Relaxed structures from a DFT study of perovskite SrTiO3 with 2 Y for Ti and 1 O vacancy in 4 formula units; lowest arrangement found, stress-free

They can include metastable forms, forms that only their symmetry keeps from distorting, and reference structures, such as a clean host or a free molecule. Many lattices were held, and may come from another functional. Learned potentials proposed many of the starting structures, and made any amorphous part.

A crystal, started in the perovskite structure (11 O, 4 Sr, 2 Ti and 2 Y atoms), loosely relaxed in PBEsol with the lattice free:
19
Lattice="4.0905 3.994 -0.0899 4.0876 -3.9909 -0.0728 0.1631 0.0174 -8.4641" pbc="T T T"
O 5.911 -1.876 -8.507
Sr 4.273 0.001 -8.435
Sr 0.261 0.112 -8.382
Ti 2.219 2.037 -6.689
O 4.181 2.253 -6.701
Y 2.28 -1.988 -6.465
O 2.507 0.163 -6.524
O 6.135 -0.116 -6.309
O 4.476 -2.191 -6.153
Sr 4.244 -0.064 -4.666
Sr 0.201 -0.086 -4.588
O 2.237 -1.798 -4.228
O 2.762 1.945 -3.972
O 5.403 -0.299 -2.359
Ti 2.172 2.003 -2.263
Y 5.789 1.986 -2.257
O 1.284 0.343 -2.184
O 3.817 2.006 -1.442
O 2.602 -2.015 -0.232

A crystal, started in the perovskite structure (11 O, 4 Sr, 2 Ti and 2 Y atoms), loosely relaxed in PBEsol with the lattice free:
19
Lattice="4.0159 4.1815 -0.0358 3.967 -4.1324 -0.0057 0.0418 0.0305 -8.2581" pbc="T T T"
O 1.811 -1.511 -8.145
O 4.255 -2.288 -6.53
O 3.733 1.179 -6.243
Y 5.963 1.863 -6.233
Ti 2.104 2.175 -6.096
O 6.517 -0.189 -6.039
O 1.981 -1.475 -4.273
O 1.899 1.89 -4.315
Sr 4.057 -3.885 -3.933
Sr 3.802 0.172 -3.901
O 3.791 2.637 -2.337
O 5.589 0.072 -2.118
Y 5.894 2.233 -2.11
O 4.047 -2.199 -1.98
O 2.247 0.317 -1.978
Ti 5.983 -1.926 -1.882
Sr 3.925 -4.068 -0.201
O 6.147 -1.774 -0.077
Sr 3.904 -0.186 -0.115

A crystal, started in the perovskite structure (Sr4Ti2Y2O11), loosely relaxed in PBEsol with the lattice free:
{"group": "Pm", "cell": {"a": 6.151, "b": 7.611, "c": 6.178, "beta": 91.4}, "sites": [["O", "1a", 0.2021, 0, 0.1818], ["O", "1a", 0.3341, 0, 0.6578], ["O", "1a", 0.7268, 0, 0.2653], ["O", "1a", 0.8174, 0, 0.7978], ["O", "1b", 0.1612, 0.5, 0.8268], ["O", "1b", 0.2838, 0.5, 0.3587], ["O", "1b", 0.6224, 0.5, 0.6948], ["O", "2c", 0.5462, 0.294, 0.0499], ["O", "2c", 0.9352, 0.2928, 0.4476], ["Sr", "2c", 0.5302, 0.2413, 0.452], ["Sr", "2c", 0.9602, 0.2326, 0.0378], ["Ti", "1b", 0.0589, 0.5, 0.5286], ["Ti", "1b", 0.462, 0.5, 0.9251], ["Y", "1a", 0.0099, 0, 0.5012], ["Y", "1a", 0.4953, 0, 0.9779]]}

A crystal, started in the perovskite structure (11 O, 4 Sr, 2 Ti and 2 Y atoms), loosely relaxed in PBEsol with the lattice free:
19
Lattice="4.3516 4.5062 0.0063 4.2867 -4.4409 -0.0255 0.0188 -0.0313 -7.5778" pbc="T T T"
O 2.251 -2.079 -7.395
O 6.027 -2.14 -7.386
O 5.486 0.292 -5.838
Ti 5.918 1.977 -5.772
O 2.532 0.314 -5.735
Ti 2.53 2.089 -5.748
O 4.255 2.918 -5.666
O 2.586 -2.364 -4.273
O 5.922 -2.103 -4.219
Sr 4.136 -0.454 -3.847
Sr 0.308 0.225 -3.744
Y 6.525 -2.075 -2.025
O 5.769 0.016 -2.025
O 2.4 0.079 -2.034
Y 6.384 2.062 -2.032
O 4.33 2.956 -2.047
O 4.233 -2.606 -1.918
Sr 4.162 -0.496 -0.202
Sr 0.555 0.064 -0.237

A crystal, started in the perovskite structure (Sr4Ti2Y2O11), relaxed in PBEsol with the lattice free:
{"group": "Pm", "cell": {"a": 5.709, "b": 8.437, "c": 5.731, "beta": 90.05}, "sites": [["O", "1a", 0.0884, 0, 0.5469], ["O", "1b", 0.6014, 0.5, 0.9967], ["O", "1b", 0.9074, 0.5, 0.4701], ["O", "2c", 0.2561, 0.3053, 0.7845], ["O", "2c", 0.284, 0.2825, 0.2411], ["O", "2c", 0.6942, 0.1937, 0.753], ["O", "2c", 0.73, 0.1901, 0.2119], ["Sr", "1a", 0.5035, 0, 0.4757], ["Sr", "1a", 0.9503, 0, 0.9721], ["Sr", "1b", 0.0363, 0.5, 0.0263], ["Sr", "1b", 0.4811, 0.5, 0.5098], ["Ti", "2c", 0.5135, 0.2851, 0.9967], ["Y", "2c", 0.9922, 0.2475, 0.5003]]}

A crystal, started in the perovskite structure (Sr4Ti2Y2O11), relaxed in r2SCAN+rVV10 with the lattice free:
{"group": "Pm", "cell": {"a": 5.73, "b": 8.433, "c": 5.748, "beta": 90.17}, "sites": [["O", "1a", 0.0874, 0, 0.5488], ["O", "1b", 0.5976, 0.5, 0.001], ["O", "1b", 0.9091, 0.5, 0.4704], ["O", "2c", 0.2563, 0.3048, 0.7843], ["O", "2c", 0.2837, 0.2774, 0.2396], ["O", "2c", 0.6943, 0.1955, 0.7534], ["O", "2c", 0.7309, 0.1909, 0.211], ["Sr", "1a", 0.5023, 0, 0.4746], ["Sr", "1a", 0.9572, 0, 0.9747], ["Sr", "1b", 0.0336, 0.5, 0.0243], ["Sr", "1b", 0.4817, 0.5, 0.5085], ["Ti", "2c", 0.5127, 0.284, 0.9965], ["Y", "2c", 0.9921, 0.2472, 0.5004]]}

A crystal, started in the perovskite structure (Sr4Ti2Y2O11), relaxed in LDA with the lattice free:
{"group": "Pm", "cell": {"a": 5.656, "b": 8.353, "c": 5.676, "beta": 90.12}, "sites": [["O", "1a", 0.0901, 0, 0.5498], ["O", "1b", 0.6021, 0.5, 0.9961], ["O", "1b", 0.9056, 0.5, 0.4682], ["O", "2c", 0.2548, 0.3064, 0.7853], ["O", "2c", 0.2848, 0.2816, 0.2423], ["O", "2c", 0.693, 0.1926, 0.7516], ["O", "2c", 0.7314, 0.1891, 0.211], ["Sr", "1a", 0.5034, 0, 0.4733], ["Sr", "1a", 0.9529, 0, 0.9718], ["Sr", "1b", 0.0359, 0.5, 0.028], ["Sr", "1b", 0.4798, 0.5, 0.5104], ["Ti", "2c", 0.5138, 0.2846, 0.9964], ["Y", "2c", 0.9916, 0.2473, 0.5007]]}
